Relaxed structures from a DFT study of the reaction O-H* + HfCl4 → O-HfCl3* + HCl (first ligand exchange) on Ge(100)-(2×1), with one OH and one H on each dimer, and every OH on the same side of the row

They can include metastable forms and reference structures, such as a clean host or a free molecule. Learned potentials proposed many of the starting structures, and made any amorphous part.

A slab (Cl3Ge56H23HfO4), relaxed in r2SCAN+rVV10 with the first 32 atoms held:
87
Lattice="11.3135 0 0 0 11.3135 0 0 0 27.5" pbc="T T F"
H 3.678 0.85 6.012
H 9.329 0.845 6
H 4.81 1.982 6.005
H 10.466 1.981 6.005
H 0.845 3.673 6
H 6.507 3.678 6.011
H 1.98 4.81 6.005
H 7.639 4.81 6.005
H 3.673 6.502 6
H 9.335 6.507 6.012
H 4.809 7.638 6.005
H 10.467 7.639 6.005
H 0.85 9.335 6.012
H 6.502 9.33 6
H 1.982 10.467 6.005
H 7.637 10.466 6.005
Ge 2.828 0 6.94
Ge 8.485 0 6.94
Ge 0 2.828 6.94
Ge 5.657 2.828 6.94
Ge 2.828 5.657 6.94
Ge 8.485 5.657 6.94
Ge 0 8.485 6.94
Ge 5.657 8.485 6.94
Ge 1.414 1.414 8.354
Ge 7.071 1.414 8.354
Ge 4.243 4.243 8.354
Ge 9.899 4.243 8.354
Ge 1.414 7.071 8.354
Ge 7.071 7.071 8.354
Ge 4.243 9.899 8.354
Ge 9.899 9.899 8.354
Ge 11.292 0.018 9.758
Ge 8.499 2.803 9.76
Ge 2.809 2.853 9.757
Ge 0.025 5.645 9.761
Ge 5.637 5.677 9.761
Ge 2.845 8.459 9.762
Ge 8.462 8.506 9.759
Ge 5.681 11.298 9.762
Ge 4.248 1.427 11.091
Ge 7.063 4.237 11.095
Ge 9.907 7.085 11.093
Ge 1.408 9.894 11.092
Ge 9.889 1.402 11.244
Ge 1.427 4.254 11.246
Ge 4.249 7.071 11.252
Ge 7.062 9.889 11.25
Ge 8.509 5.638 12.437
Ge 2.861 11.286 12.431
Ge 5.641 2.846 12.491
Ge 11.301 8.503 12.488
Ge 0.007 2.825 12.665
Ge 2.838 5.671 12.722
Ge 5.647 8.486 12.72
Ge 8.469 11.299 12.708
Ge 1.506 1.342 13.915
Ge 6.973 1.461 14
Ge 9.86 4.3 13.984
Ge 7.178 7.002 13.973
Ge 1.35 7.16 14.011
Ge 4.164 9.97 14.039
Ge 4.285 4.178 14.086
Ge 9.956 9.854 14.066
Ge 8.03 3.276 15.228
Ge 6.296 5.077 15.191
Ge 9.084 7.881 15.247
Ge 0.572 10.836 15.223
Ge 5.128 0.515 15.297
Ge 3.323 2.259 15.268
Ge 10.855 6.123 15.265
Ge 2.287 9.019 15.286
H 5.506 0.175 16.742
H 8.348 2.961 16.698
H 11.195 5.765 16.715
Cl 5.42 8.273 16.686
O 0.334 0.276 16.846
H 2.569 8.683 16.752
O 2.774 2.701 16.911
O 6.219 5.511 17.048
O 8.596 8.106 16.965
H 2.075 2.098 17.201
H 6.565 4.746 17.536
H 11.3 10.978 17.505
Hf 7.211 7.269 17.964
Cl 8.463 5.432 18.893
Cl 6.869 8.47 19.929
